Relaxed point defects in CdBe4Te5 (Imm2)

Each is one defect in a periodic cell, named by the atoms that it adds and removes. Nearby atoms may have rearranged, and its site needn't be the most stable one. Unless it was free, the lattice is the bulk crystal's, which may come from another functional.

One interstitial H atom (Be20Cd5HTe25, charge +1), relaxed in r2SCAN+rVV10:
51
Lattice="-8.1484 0 -5.8268 -2.0371 10.3086 -2.9134 4.0742 0 -11.6536" pbc="T T T"
Te -4.121 10.28 -18.554
Be -4.115 4.2 -17.511
Be -4.135 8.081 -17.507
Te -2.086 4.104 -16.096
Te -6.156 7.929 -16.134
Te -2.097 7.886 -16.149
Cd -1.755 10.288 -14.953
Cd -6.131 10.285 -14.738
Be -2.095 2.172 -14.593
Be -2.081 6.036 -14.562
Be -6.153 6.05 -14.582
Te -4.115 2.331 -13.223
Te -0.052 2.378 -13.241
Te -4.119 6.162 -13.166
Te -0.039 6.164 -13.181
H -2.491 10.282 -12.853
Te -8.064 10.277 -12.738
Te -0.051 10.285 -12.746
Te -4.2 10.281 -12.622
Be -4.116 4.208 -11.66
Be -0.037 4.23 -11.651
Be -0.061 8.079 -11.651
Be -4.147 8.025 -11.565
Be -8.178 8.084 -11.647
Te -6.144 4.085 -10.262
Te -2.075 4.096 -10.258
Te 2 4.097 -10.268
Te -2.078 7.961 -10.266
Te -6.178 7.941 -10.242
Be -2.07 6.054 -8.753
Cd -6.14 10.285 -8.757
Be -6.136 2.165 -8.733
Be -2.102 2.238 -8.658
Be 1.979 2.187 -8.741
Be -6.148 6.033 -8.748
Cd -2.012 10.283 -8.736
Te -8.183 2.297 -7.384
Te -0.037 2.294 -7.354
Te -8.192 6.147 -7.361
Te -4.107 6.158 -7.355
Te -0.032 6.157 -7.352
Te -4.132 2.32 -7.331
Te -4.083 10.286 -6.902
Be -4.111 4.229 -5.829
Be -0.028 4.212 -5.844
Be -4.102 8.083 -5.838
Te -2.077 7.959 -4.466
Te -2.065 4.107 -4.446
Cd -2.044 10.282 -2.973
Be -2.06 2.185 -2.93
Be -2.071 6.059 -2.945

One interstitial H atom (Be20Cd5HTe25, charge -1), loosely relaxed in r2SCAN+rVV10:
51
Lattice="-8.1484 0 -5.8268 -2.0371 10.3086 -2.9134 4.0742 0 -11.6536" pbc="T T T"
Te -4.04 10.292 -18.571
Be -4.158 4.225 -17.435
Be -4.091 8.132 -17.443
Te -2.033 4.109 -16.085
Te -6.132 7.986 -16.082
Te -2.032 7.966 -16.11
Be -2.035 2.164 -14.573
Be -6.122 6.074 -14.572
Be -2.043 6.069 -14.589
Cd -2.052 10.293 -14.595
Cd -6.258 10.285 -14.515
Te -4.058 2.272 -13.205
Te -0.005 2.317 -13.193
Te -4.068 6.184 -13.186
Te -0.016 6.169 -13.164
Te -4.1 10.279 -12.754
Te 0.004 10.284 -12.736
Te -8.164 10.297 -12.581
Be -4.035 4.203 -11.727
Be -0.01 4.213 -11.66
Be -8.095 8.091 -11.667
Be -4.133 8.115 -11.608
Be -0.017 8.106 -11.627
Te -6.1 4.063 -10.437
Te -2.042 4.096 -10.263
Te -2.055 7.976 -10.278
Te 1.996 4.099 -10.204
Te -6.118 7.87 -10.234
Cd -6.118 10.222 -8.868
Be -2.026 6.075 -8.77
Cd -10.156 10.267 -8.773
Be -2.03 2.147 -8.746
Be 2.026 2.152 -8.703
Cd -1.941 10.251 -8.675
Be -6.109 5.478 -8.401
Be -6.106 3.059 -8.264
H -6.112 4.292 -7.561
Te -0.02 2.246 -7.357
Te -0.005 6.144 -7.362
Te -8.209 2.321 -7.298
Te -3.996 2.338 -7.311
Te -8.223 6.187 -7.278
Te -3.999 6.175 -7.294
Te -4.101 10.296 -6.927
Be -0.021 4.186 -5.891
Be -3.978 4.226 -5.781
Be -4.056 8.135 -5.808
Te -2.023 7.961 -4.452
Te -1.982 4.104 -4.375
Be -2.035 2.154 -2.89
Be -2.047 6.087 -2.91

One interstitial H atom (Be20Cd5HTe25, atomic moments summing to 0.6 μB), relaxed in r2SCAN+rVV10:
51
Lattice="-8.1484 0 -5.8268 -2.0371 10.3086 -2.9134 4.0742 0 -11.6536" pbc="T T T"
Te -4.099 10.276 -18.509
Be -4.07 4.189 -17.47
Be -4.085 8.075 -17.431
Te -6.141 7.944 -16.091
Te -2.032 7.928 -16.088
Te -2.043 4.098 -16.045
H -4.088 10.255 -15.391
Be -6.119 6.055 -14.562
Cd -5.938 10.285 -14.58
Cd -2.226 10.289 -14.592
Cd 2.019 10.283 -14.557
Be -2.039 2.174 -14.519
Be -2.037 6.058 -14.545
Te -4.096 2.323 -13.181
Te 0.012 2.341 -13.172
Te -4.082 6.173 -13.139
Te 0.002 6.166 -13.147
Te -8.072 10.277 -12.756
Te -0.08 10.281 -12.763
Te -4.079 10.284 -12.464
Be -4.082 4.211 -11.639
Be 0.008 4.219 -11.633
Be -8.129 8.108 -11.621
Be -0.027 8.116 -11.63
Be -4.083 8.044 -11.531
Te -6.097 4.095 -10.207
Te -2.037 4.089 -10.224
Te 2.043 4.086 -10.229
Te -6.13 7.947 -10.205
Te -2.029 7.947 -10.218
Be -6.087 2.143 -8.709
Be 2.012 2.146 -8.718
Be -6.114 6.047 -8.701
Be -2.025 6.046 -8.712
Cd -6.129 10.286 -8.715
Cd -2.02 10.286 -8.727
Be -2.036 2.219 -8.625
Te -8.126 2.286 -7.345
Te -4.083 2.32 -7.3
Te 0.013 2.323 -7.302
Te -8.154 6.147 -7.309
Te -4.067 6.162 -7.304
Te 0.011 6.156 -7.304
Te -4.065 10.279 -6.866
Be -4.078 4.222 -5.785
Be 0.019 4.22 -5.784
Be -4.061 8.098 -5.773
Te -2.029 4.095 -4.392
Te -2.018 7.973 -4.427
Be -2.022 2.161 -2.865
Be -2.03 6.067 -2.907
